Relaxed structures from a DFT study of interstitial H near the interface of SiO2 on 4H-SiC(1-100)

They can include metastable forms and reference structures, such as a clean host or a free molecule. Learned potentials proposed many of the starting structures, and made any amorphous part.

A periodic cell (C80H5O69Si112, net moment 1 μB), relaxed in r2SCAN:
266
Lattice="12.3112 0 0 0 10.0772 0 -0.1149 0.7693 25.09" pbc="T T T"
Si 7.627 5.17 0.18
Si 4.533 5.283 0.176
C 7.765 7.075 0.2
C 1.491 7.18 0.235
C 4.607 7.196 0.154
H 3.033 10.031 0.173
Si 10.749 5.144 0.349
Si 1.481 5.29 0.308
C 10.746 7.036 0.374
C 6.079 4.58 1.049
Si 6.096 2.696 1.136
Si 3.029 2.784 1.121
C 9.152 4.543 1.126
Si 3.055 7.764 1.129
Si 6.164 7.777 1.052
Si 12.296 2.649 1.156
Si 9.183 2.698 1.226
C 12.301 4.535 1.17
C 3.036 4.678 1.182
Si 9.214 7.76 1.198
Si 12.283 7.759 1.185
C 3.042 9.632 1.197
C 12.234 9.637 1.192
C 6.166 9.659 1.158
C 9.191 9.655 1.179
Si 1.498 0.195 2.042
Si 4.591 0.205 2.022
C 1.528 2.088 2.029
C 4.551 2.104 2.004
Si 7.662 0.192 2.09
Si 10.722 0.186 2.095
C 7.63 2.088 2.066
C 10.742 2.081 2.071
Si 6.108 5.219 2.873
Si 9.177 5.213 2.915
Si 12.28 5.2 2.947
Si 3.042 5.251 2.946
C 3.05 7.139 2.917
C 6.145 7.119 2.851
C 9.204 7.109 2.947
C 12.284 7.102 2.944
Si 1.51 2.707 3.816
Si 4.566 2.711 3.799
Si 7.644 2.707 3.827
Si 10.738 2.703 3.834
C 1.508 4.596 3.84
C 4.582 4.602 3.804
C 7.639 4.595 3.8
C 10.723 4.591 3.814
Si 1.51 7.747 3.825
Si 7.658 7.737 3.811
Si 10.743 7.732 3.837
Si 4.599 7.754 3.783
C 1.496 9.635 3.821
C 4.59 9.642 3.804
C 7.661 9.625 3.845
C 10.731 9.621 3.853
Si 3.042 0.184 4.701
Si 6.117 0.187 4.71
Si 9.195 0.181 4.732
Si 12.275 0.184 4.723
C 3.039 2.081 4.702
C 6.104 2.081 4.694
C 9.191 2.079 4.711
C 12.278 2.082 4.71
Si 1.498 5.225 5.617
Si 4.579 5.227 5.584
Si 7.647 5.226 5.585
Si 10.727 5.224 5.596
C 1.504 7.12 5.609
C 4.589 7.124 5.571
C 7.656 7.118 5.589
C 10.737 7.115 5.61
Si 3.033 2.704 6.477
Si 6.108 2.703 6.466
Si 9.191 2.704 6.484
Si 12.268 2.705 6.486
C 3.043 4.595 6.496
C 6.109 4.591 6.467
C 9.191 4.594 6.479
C 12.259 4.594 6.497
Si 3.05 7.741 6.485
Si 6.122 7.745 6.476
Si 9.195 7.742 6.49
Si 12.271 7.741 6.503
C 3.037 9.63 6.481
C 6.119 9.632 6.483
C 9.199 9.63 6.502
C 12.272 9.63 6.498
C 4.572 2.077 7.342
C 1.491 2.079 7.368
C 7.648 2.078 7.355
C 10.729 2.085 7.377
Si 1.498 10.261 7.38
Si 4.577 10.259 7.362
Si 7.657 10.262 7.375
Si 10.737 10.264 7.391
Si 6.107 5.223 8.237
C 6.129 7.116 8.249
Si 3.041 5.22 8.286
Si 9.191 5.227 8.26
Si 12.25 5.223 8.283
C 3.052 7.116 8.273
C 9.195 7.119 8.268
C 12.263 7.117 8.288
Si 1.478 2.692 9.145
Si 4.57 2.703 9.102
Si 7.643 2.704 9.125
C 7.64 4.592 9.1
C 4.58 9.615 9.13
Si 10.72 2.712 9.158
C 1.476 4.584 9.153
C 4.595 4.593 9.173
C 10.708 4.603 9.202
Si 1.503 7.742 9.155
Si 4.608 7.731 9.154
Si 7.66 7.746 9.156
Si 10.718 7.744 9.182
C 1.492 9.63 9.161
C 7.663 9.631 9.15
C 10.739 9.631 9.17
C 3.043 2.057 9.971
C 6.09 2.066 9.97
C 9.177 2.077 10.014
Si 3.048 10.234 10.025
Si 6.111 10.259 10.005
Si 9.204 10.27 10.045
C 12.246 2.093 10.059
Si -0.043 10.266 10.078
Si 7.632 5.23 10.849
Si 1.473 5.225 10.921
C 1.51 7.118 10.93
C 4.654 7.108 10.947
C 7.668 7.129 10.944
Si 4.635 5.213 10.988
Si 10.7 5.251 11.012
C 10.7 7.14 10.992
Si 3.014 2.698 11.716
Si 6.054 2.671 11.723
Si 9.191 2.679 11.786
C 3.024 4.582 11.752
C 9.106 4.558 11.779
Si -0.039 7.747 11.807
Si 3.094 7.693 11.785
C 3.067 9.565 11.804
C 6.121 9.671 11.779
C 9.211 9.686 11.836
Si 12.236 2.737 11.872
C 6.196 4.544 11.863
C 12.241 4.634 11.92
Si 6.167 7.796 11.85
Si 9.169 7.811 11.872
C -0.041 9.602 11.875
C 1.489 1.967 12.432
C 7.596 2.11 12.62
C 4.521 2.093 12.665
C 10.706 2.07 12.707
Si 1.543 10.218 12.667
Si 4.577 10.273 12.68
Si 7.642 10.327 12.668
Si 10.756 10.273 12.792
O 8.686 4.954 13.153
O 3.236 6.921 13.245
O -0.046 7.084 13.311
Si 2.988 5.317 13.448
Si 7.147 4.439 13.527
O 6.4 7.495 13.485
O 8.99 7.567 13.51
Si 0.08 5.482 13.612
H 10.663 2.481 13.726
O 7.328 2.827 13.876
H 4.604 9.801 14.084
O 1.559 5.155 14.175
O 1.722 9.694 14.201
O 7.619 9.734 14.19
Si 4.031 2.787 14.31
O 4.04 4.435 14.308
Si 7.681 8.107 14.342
O 10.866 9.795 14.366
O 2.486 2.382 14.69
O 11.407 5.138 14.848
O 6.569 5.055 14.869
H 2.358 1.611 15.261
O 4.886 2.307 15.582
Si 1.848 8.993 15.646
O 2.904 7.757 15.76
O 7.72 7.855 15.938
Si 11.264 9.423 15.898
O 0.329 8.539 16.013
Si 11.5 4.736 16.413
Si 6.286 5.211 16.448
O 11.127 3.162 16.501
O 5.254 6.468 16.539
O 10.035 8.715 16.648
O 2.455 10.19 16.611
O 11.621 0.667 16.738
Si 4.104 7.541 16.856
Si 4.512 2.916 17.043
O 7.768 5.295 17.02
O 3.17 3.822 17.125
O 0.679 4.93 17.063
O 4.732 9.043 17.112
O 5.697 3.966 17.323
O 10.414 5.548 17.281
Si 8.569 8.385 17.252
Si 11.816 2.06 17.461
O 1.07 2.421 17.675
Si 3.7 10.186 17.688
Si 1.715 3.909 17.804
O 4.342 1.575 17.948
Si 8.974 5.579 18.018
O 7.82 9.663 17.971
O 3.331 7.114 18.22
O 8.727 7.173 18.359
O 11.154 2.125 18.923
O 8.923 4.398 19.145
O 3.175 9.625 19.115
O 1.917 4.314 19.356
Si 3.362 8.06 19.539
Si 8.06 10.234 19.506
O 9.636 9.833 19.627
O 7.928 1.818 19.777
O 4.842 7.869 20.148
Si 8.605 3.277 20.307
O 11.721 8.178 20.337
Si 11.347 2.172 20.529
O 2.112 7.662 20.451
O 7.059 9.348 20.487
Si 1.276 4.348 20.84
Si 10.709 9.397 20.751
O 0.266 3.096 21.004
O 0.454 5.748 20.998
Si 0.643 7.359 21.047
O 11.579 0.658 21.069
O 9.965 2.818 21.065
Si 6.14 8.106 21.077
O 6.945 6.697 21.229
O 7.822 4.198 21.428
O 2.486 4.163 21.933
O 9.704 8.992 21.942
Si 7.816 5.667 22.152
O 9.255 6.446 22.339
O 5.514 8.355 22.542
O 0.635 7.884 22.564
Si 9.394 7.907 23.066
O 2.939 8.962 23.11
Si 2.758 4.513 23.488
Si 1.407 8.785 23.642
Si 4.476 8.933 23.616
O 7.32 5.482 23.7
O 0.764 10.297 23.682
O 4.956 10.503 23.74
O 4.105 5.427 23.755
O 7.641 0.902 23.857
O 10.49 0.871 23.89
O 1.464 5.418 23.897
O 8.016 8.253 23.901
H 10.689 5.497 24.028
O 10.67 8.131 24.047
Si 11.981 1.033 24.563
Si 6.166 1.122 24.555
Si 9.065 1.206 24.601
O 2.866 3.263 24.562
O 5.956 2.732 24.745
O -0.093 2.653 24.765
O 9.076 2.829 24.813

A periodic cell (C80H5O69Si112, net moment 1 μB), relaxed in r2SCAN:
266
Lattice="12.3112 0 0 0 10.0772 0 -0.1149 0.7693 25.09" pbc="T T T"
Si 7.631 5.169 0.193
Si 4.538 5.28 0.171
C 7.766 7.072 0.203
C 1.497 7.188 0.235
C 4.612 7.195 0.151
H 3.042 10.036 0.171
Si 10.757 5.147 0.349
Si 1.486 5.297 0.312
C 10.749 7.04 0.37
C 6.082 4.579 1.049
Si 6.103 2.696 1.138
Si 3.035 2.786 1.121
C 9.162 4.545 1.126
Si 3.063 7.768 1.13
Si 6.17 7.776 1.055
Si 9.192 2.701 1.227
Si 12.301 2.656 1.16
C -0.004 4.541 1.17
C 3.043 4.68 1.177
Si 9.22 7.763 1.197
Si 12.288 7.765 1.183
C 3.05 9.636 1.195
C 12.24 9.643 1.191
C 6.174 9.659 1.157
C 9.199 9.658 1.177
Si 1.506 0.2 2.042
Si 4.599 0.209 2.022
C 1.535 2.093 2.03
C 4.558 2.107 2.003
Si 7.671 0.195 2.09
Si 10.729 0.192 2.097
C 7.64 2.091 2.069
C 10.75 2.086 2.073
Si 6.118 5.222 2.872
Si 9.186 5.218 2.914
Si 12.29 5.207 2.946
Si 3.051 5.256 2.944
C 3.06 7.143 2.915
C 6.154 7.121 2.851
C 9.213 7.114 2.946
C 12.291 7.107 2.94
Si 1.518 2.714 3.821
Si 4.576 2.716 3.799
Si 7.655 2.713 3.834
Si 10.746 2.709 3.837
C 1.518 4.603 3.836
C 4.592 4.606 3.803
C 7.65 4.6 3.798
C 10.734 4.597 3.815
Si 7.669 7.74 3.81
Si 10.753 7.737 3.834
Si 1.518 7.752 3.821
Si 4.609 7.757 3.781
C 1.505 9.64 3.82
C 4.6 9.645 3.802
C 7.673 9.628 3.845
C 10.741 9.626 3.853
Si 3.053 0.191 4.697
Si 6.128 0.192 4.707
Si 9.208 0.188 4.733
Si 12.285 0.191 4.721
C 3.049 2.085 4.7
C 6.115 2.085 4.692
C 9.205 2.084 4.719
C 12.285 2.087 4.711
Si 1.51 5.224 5.614
Si 4.59 5.232 5.586
Si 7.662 5.224 5.585
Si 10.74 5.23 5.6
C 1.514 7.123 5.605
C 4.6 7.128 5.569
C 7.67 7.12 5.588
C 10.748 7.12 5.606
Si -0.03 2.715 6.483
Si 3.04 2.714 6.472
Si 6.126 2.71 6.46
Si 9.207 2.711 6.492
C 3.056 4.6 6.494
C 6.123 4.595 6.466
C 9.207 4.598 6.484
C 12.272 4.601 6.499
Si -0.03 7.748 6.496
Si 3.061 7.748 6.478
Si 9.209 7.748 6.488
Si 6.134 7.75 6.471
C -0.029 9.636 6.497
C 3.049 9.637 6.479
C 6.133 9.637 6.481
C 9.214 9.636 6.505
C 4.587 2.084 7.335
C 1.497 2.086 7.366
C 7.663 2.083 7.36
C 10.751 2.094 7.402
Si 1.508 10.269 7.373
Si 4.591 10.265 7.354
Si 7.672 10.267 7.372
Si 10.752 10.271 7.394
Si 6.119 5.231 8.23
C 6.144 7.121 8.247
Si 3.061 5.23 8.271
Si 9.214 5.233 8.257
Si 12.259 5.235 8.275
C -0.038 7.124 8.285
C 3.061 7.123 8.268
C 9.211 7.125 8.269
Si 1.488 2.703 9.131
Si 4.589 2.712 9.091
Si 7.662 2.711 9.124
C 7.656 4.599 9.1
Si 4.62 7.737 9.137
Si 1.513 7.75 9.139
Si 7.676 7.753 9.147
C 4.597 9.62 9.126
C 7.682 9.636 9.15
Si 10.748 2.719 9.191
C 1.49 4.594 9.154
C 4.605 4.598 9.17
C 10.731 4.609 9.216
Si 10.731 7.755 9.175
C 1.503 9.634 9.159
C 10.759 9.642 9.181
C 3.046 2.049 9.921
C 6.107 2.072 9.965
C 9.193 2.083 10.029
Si 3.061 10.233 10.007
Si 6.13 10.268 9.995
Si 9.216 10.278 10.048
C -0.017 2.104 10.117
Si -0.02 10.278 10.083
Si 7.646 5.239 10.842
Si 1.481 5.245 10.91
C 1.515 7.132 10.927
C 4.659 7.111 10.938
C 7.68 7.136 10.939
Si 4.657 5.211 10.97
Si 10.708 5.255 11.009
C 10.714 7.15 10.998
Si 3.041 2.694 11.611
Si 6.059 2.682 11.707
Si 9.206 2.687 11.795
C 3.023 4.587 11.756
C 9.121 4.565 11.786
Si 3.103 7.711 11.759
Si -0.028 7.777 11.793
Si 6.174 7.804 11.831
C 3.075 9.574 11.801
C 6.137 9.676 11.769
C 9.222 9.694 11.844
Si -0.022 2.739 11.926
C -0.038 4.644 11.942
C 6.208 4.554 11.865
Si 9.173 7.819 11.874
C -0.016 9.631 11.892
C 4.511 2.091 12.608
C 7.598 2.117 12.633
C 1.608 2.049 12.662
C 10.729 2.085 12.729
Si 1.571 10.221 12.697
Si 4.595 10.274 12.659
Si 7.648 10.331 12.674
Si 10.758 10.288 12.795
O 8.703 4.943 13.167
O 3.225 6.933 13.242
O -0.051 7.106 13.315
Si 3.054 5.338 13.409
Si 7.154 4.445 13.515
O 6.381 7.496 13.467
O 8.979 7.56 13.514
Si -0.019 5.515 13.567
H 10.657 2.469 13.756
O 7.305 2.836 13.892
O 2.11 2.554 13.967
Si 3.764 2.761 14.133
H 4.63 9.817 14.067
O 1.741 9.704 14.232
O 7.614 9.723 14.196
O 1.543 5.267 14.283
Si 7.657 8.093 14.334
O 3.959 4.409 14.377
O 10.835 9.817 14.374
O 6.601 5.117 14.845
O 11.374 5.091 14.814
H 1.555 5.166 15.262
O 4.219 2.079 15.5
Si 1.777 8.986 15.672
O 2.801 7.707 15.764
O 7.654 7.808 15.931
Si 11.196 9.393 15.896
O 0.251 8.501 15.971
Si 11.349 4.667 16.38
Si 6.148 5.149 16.386
O 11.035 3.09 16.475
O 5.107 6.394 16.505
O 9.968 8.654 16.613
O 11.529 0.6 16.809
O 2.302 10.084 16.757
Si 4.245 2.821 16.935
Si 4.011 7.512 16.857
O 5.525 3.777 16.988
O 0.57 4.897 16.97
O 2.991 3.842 17.107
O 4.64 9.013 17.107
O 7.515 5.227 17.194
O 10.22 5.466 17.179
Si 8.506 8.345 17.239
Si 11.704 2.012 17.489
O 0.946 2.412 17.722
Si 3.604 10.134 17.736
Si 1.566 3.899 17.842
O 4.199 1.556 17.948
Si 8.831 5.527 18.034
O 7.781 9.634 17.958
O 3.255 7.09 18.231
O 8.667 7.133 18.346
O 11.042 2.144 18.943
O 8.898 4.358 19.167
O 3.188 9.582 19.202
O 1.768 4.363 19.362
Si 8.025 10.198 19.5
Si 3.337 8.002 19.576
O 9.602 9.794 19.61
O 7.894 1.782 19.783
O 4.826 7.765 20.143
Si 8.56 3.24 20.335
O 11.698 8.156 20.336
O 2.085 7.587 20.477
O 7.018 9.308 20.464
Si 11.285 2.154 20.551
Si 10.675 9.37 20.743
Si 1.196 4.35 20.886
O 0.207 3.079 21.018
O 11.547 10.711 21.046
O 9.908 2.782 21.113
O 0.371 5.739 21.068
Si 0.606 7.347 21.081
Si 6.117 8.061 21.072
O 6.939 6.667 21.231
O 7.781 4.174 21.442
O 2.442 4.16 21.931
O 9.672 8.973 21.933
Si 7.804 5.646 22.168
O 9.246 6.426 22.34
O 5.49 8.339 22.525
O 0.613 7.915 22.575
Si 9.376 7.891 23.068
O 2.939 8.965 23.105
Si 2.749 4.517 23.489
Si 4.476 8.931 23.617
O 4.101 5.426 23.743
O 7.315 5.472 23.712
Si 1.411 8.801 23.651
O 0.775 10.315 23.683
O 4.972 10.496 23.731
O 7.651 0.902 23.854
O 10.498 0.875 23.883
O 1.462 5.432 23.895
O 7.997 8.239 23.894
H 10.698 5.509 24.025
O 10.653 8.131 24.041
Si 11.986 1.044 24.567
Si 6.176 1.12 24.555
Si 9.074 1.21 24.601
O 2.861 3.266 24.557
O 5.965 2.73 24.745
O -0.09 2.663 24.764
O 9.084 2.832 24.812

A periodic cell (C80H5O69Si112, charge -1), relaxed in r2SCAN:
266
Lattice="12.3112 0 0 0 10.0772 0 -0.1149 0.7693 25.09" pbc="T T T"
Si 7.625 5.17 0.2
Si 4.534 5.273 0.176
C 7.766 7.073 0.208
C 1.494 7.176 0.232
C 4.609 7.187 0.154
H 3.039 10.024 0.168
Si 10.754 5.139 0.346
Si 1.484 5.287 0.313
C 10.747 7.031 0.367
Si 6.101 2.688 1.136
Si 3.033 2.776 1.129
C 9.158 4.537 1.125
C 6.078 4.573 1.057
Si 3.059 7.758 1.127
Si 6.166 7.77 1.054
Si 12.301 2.644 1.153
Si 9.189 2.693 1.221
C 12.305 4.531 1.17
C 3.039 4.671 1.183
Si 9.22 7.756 1.197
Si 12.286 7.755 1.18
C 3.047 9.626 1.192
C 12.239 9.633 1.185
C 6.171 9.653 1.155
C 9.197 9.651 1.173
Si 1.503 0.189 2.038
Si 4.596 0.199 2.02
C 1.532 2.081 2.027
C 4.557 2.097 2.003
Si 7.669 0.186 2.086
Si 10.729 0.182 2.091
C 7.638 2.082 2.061
C 10.748 2.076 2.064
C 6.152 7.113 2.849
Si 3.049 5.245 2.946
Si 6.113 5.213 2.876
Si 9.186 5.207 2.914
Si 12.287 5.195 2.945
C 3.057 7.134 2.913
C 9.213 7.104 2.943
C 12.29 7.096 2.936
Si 1.516 2.701 3.814
Si 4.574 2.705 3.797
Si 7.655 2.701 3.825
Si 10.746 2.697 3.83
C 1.515 4.59 3.834
C 4.589 4.595 3.8
C 7.647 4.589 3.794
C 10.732 4.585 3.808
Si 1.517 7.741 3.823
Si 4.606 7.748 3.781
Si 7.668 7.731 3.809
Si 10.752 7.726 3.835
C 1.503 9.629 3.814
C 4.598 9.636 3.798
C 7.672 9.619 3.839
C 10.74 9.615 3.845
Si 3.05 0.178 4.697
Si 6.127 0.181 4.705
Si 9.207 0.175 4.73
Si 12.284 0.178 4.72
C 3.047 2.074 4.693
C 6.116 2.075 4.684
C 9.204 2.073 4.707
C 12.285 2.075 4.703
Si 1.508 5.219 5.612
Si 4.59 5.221 5.58
Si 7.66 5.219 5.581
Si 10.739 5.217 5.592
C 1.514 7.114 5.6
C 4.6 7.118 5.564
C 7.669 7.112 5.581
C 10.749 7.109 5.602
Si 3.042 2.699 6.47
Si 6.124 2.698 6.457
Si 9.212 2.698 6.487
Si 12.278 2.699 6.482
C 3.056 4.589 6.482
C 6.121 4.585 6.456
C 9.203 4.587 6.467
C 12.271 4.588 6.485
Si -0.029 7.733 6.503
Si 3.06 7.735 6.48
Si 6.134 7.738 6.47
Si 9.209 7.736 6.488
C -0.029 9.622 6.49
C 3.047 9.624 6.471
C 6.131 9.626 6.472
C 9.214 9.624 6.495
C 4.588 2.071 7.321
C 7.664 2.072 7.342
C 1.498 2.071 7.352
C 10.752 2.078 7.387
Si 1.506 10.255 7.377
Si 4.588 10.253 7.352
Si 7.672 10.255 7.367
Si 10.754 10.257 7.395
Si 6.12 5.217 8.231
C 6.143 7.109 8.234
Si 3.053 5.213 8.275
Si 9.211 5.217 8.252
Si 12.265 5.214 8.278
C -0.036 7.109 8.28
C 3.063 7.109 8.259
C 9.211 7.112 8.258
Si 1.482 2.691 9.133
Si 4.589 2.699 9.08
Si 7.666 2.7 9.114
C 1.499 4.58 9.129
C 7.657 4.586 9.082
Si 4.62 7.724 9.139
Si 7.676 7.738 9.146
C 1.502 9.62 9.149
C 4.594 9.609 9.114
C 7.678 9.624 9.133
Si 10.761 2.703 9.187
C 4.607 4.588 9.16
C 10.722 4.593 9.183
Si 1.514 7.733 9.157
Si 10.733 7.736 9.187
C 10.758 9.625 9.167
C 3.051 2.042 9.913
C 6.111 2.063 9.945
C 9.195 2.068 10.004
Si 3.056 10.222 10.01
Si 6.127 10.257 9.986
Si 9.218 10.262 10.038
C -0.012 2.078 10.113
Si -0.023 10.252 10.096
Si 7.654 5.225 10.832
Si 1.467 5.23 10.912
C 1.527 7.119 10.92
C 4.664 7.109 10.921
C 7.678 7.123 10.928
Si 4.638 5.215 10.984
Si 10.744 5.245 11.002
C 10.708 7.138 10.979
Si 3.028 2.702 11.617
Si 6.067 2.672 11.7
C 3.026 4.587 11.744
Si 9.214 2.673 11.778
C 6.212 4.544 11.838
C 9.132 4.549 11.75
C -0.037 4.655 11.847
Si 3.105 7.69 11.772
Si 6.171 7.797 11.824
C 3.071 9.565 11.791
C 6.135 9.671 11.751
C 9.216 9.676 11.821
Si -0.027 7.691 11.853
Si 9.18 7.8 11.865
C -0.02 9.585 11.889
Si -0.021 2.785 11.957
C 4.522 2.089 12.578
C 7.604 2.112 12.61
Si 4.588 10.277 12.644
C 1.612 2.045 12.662
C 10.72 2.056 12.695
Si 1.557 10.214 12.688
Si 7.65 10.326 12.652
Si 10.76 10.265 12.777
O 8.711 4.936 13.129
O 3.301 6.931 13.224
O 12.237 6.971 13.291
Si 7.165 4.442 13.495
Si 2.961 5.344 13.463
O 6.377 7.509 13.458
O 8.961 7.557 13.498
H 10.642 2.441 13.719
Si 0 5.308 13.798
O 7.314 2.831 13.868
O 2.157 2.489 13.963
H 4.629 9.822 14.05
Si 3.79 2.787 14.118
H 12.039 3.84 14.113
O 1.718 9.707 14.22
O 7.61 9.734 14.174
O 4.02 4.412 14.303
O 1.587 5.279 14.252
Si 7.657 8.105 14.324
O 10.785 9.776 14.347
O 6.626 5.136 14.814
O 11.402 5.711 15.175
O 4.279 2.114 15.482
Si 1.766 9.039 15.683
O 2.795 7.771 15.763
O 7.658 7.863 15.925
Si 11.157 9.487 15.901
O 0.234 8.651 16.058
Si 6.175 5.186 16.358
O 11.04 3.368 16.519
O 5.128 6.43 16.47
Si 11.407 4.962 16.576
O 11.414 0.814 16.651
O 9.946 8.762 16.686
O 2.344 10.153 16.731
Si 4.015 7.538 16.82
Si 4.276 2.864 16.915
O 5.563 3.822 16.984
O 3.022 3.863 17.109
O 7.572 5.283 17.123
O 4.669 9.032 17.082
O 0.564 5.053 17.314
Si 8.468 8.415 17.253
Si 11.675 2.182 17.41
O 10.272 5.614 17.523
O 0.935 2.48 17.678
Si 3.65 10.176 17.699
O 4.264 1.586 17.924
Si 1.607 3.947 17.867
O 7.728 9.709 17.966
Si 8.78 5.614 18.109
O 3.288 7.113 18.214
O 8.522 7.223 18.392
O 11.026 2.18 18.895
O 8.717 4.423 19.233
O 3.237 9.62 19.171
O 1.938 4.255 19.422
Si 3.35 8.04 19.54
Si 7.989 10.225 19.511
O 9.564 9.809 19.621
O 7.846 1.797 19.829
O 4.813 7.773 20.167
O 11.686 8.169 20.343
Si 8.507 3.259 20.361
O 2.081 7.662 20.442
Si 11.267 2.187 20.492
O 7.006 9.315 20.489
Si 10.661 9.39 20.728
Si 1.238 4.322 20.868
O 11.518 0.665 21.015
O 0.188 3.098 20.997
O 0.438 5.739 21.016
Si 0.618 7.352 21.042
O 9.895 2.816 21.077
Si 6.112 8.06 21.074
O 6.932 6.661 21.24
O 7.752 4.144 21.532
O 9.678 8.975 21.938
O 2.44 4.113 21.967
Si 7.786 5.641 22.184
O 9.232 6.419 22.358
O 5.503 8.325 22.545
O 0.626 7.88 22.562
Si 9.378 7.891 23.064
O 2.939 8.955 23.11
Si 2.747 4.495 23.502
Si 1.405 8.778 23.635
Si 4.476 8.92 23.615
O 7.29 5.488 23.73
O 0.765 10.292 23.673
O 4.964 10.489 23.735
O 4.098 5.409 23.757
O 7.646 0.897 23.854
O 10.494 0.866 23.883
O 1.461 5.413 23.906
O 8.005 8.244 23.906
H 10.697 5.489 24.027
O 10.659 8.122 24.039
Si 11.985 1.03 24.557
Si 6.17 1.113 24.552
Si 9.071 1.202 24.596
O 2.864 3.248 24.574
O 5.959 2.724 24.743
O -0.088 2.649 24.76
O 9.081 2.825 24.807
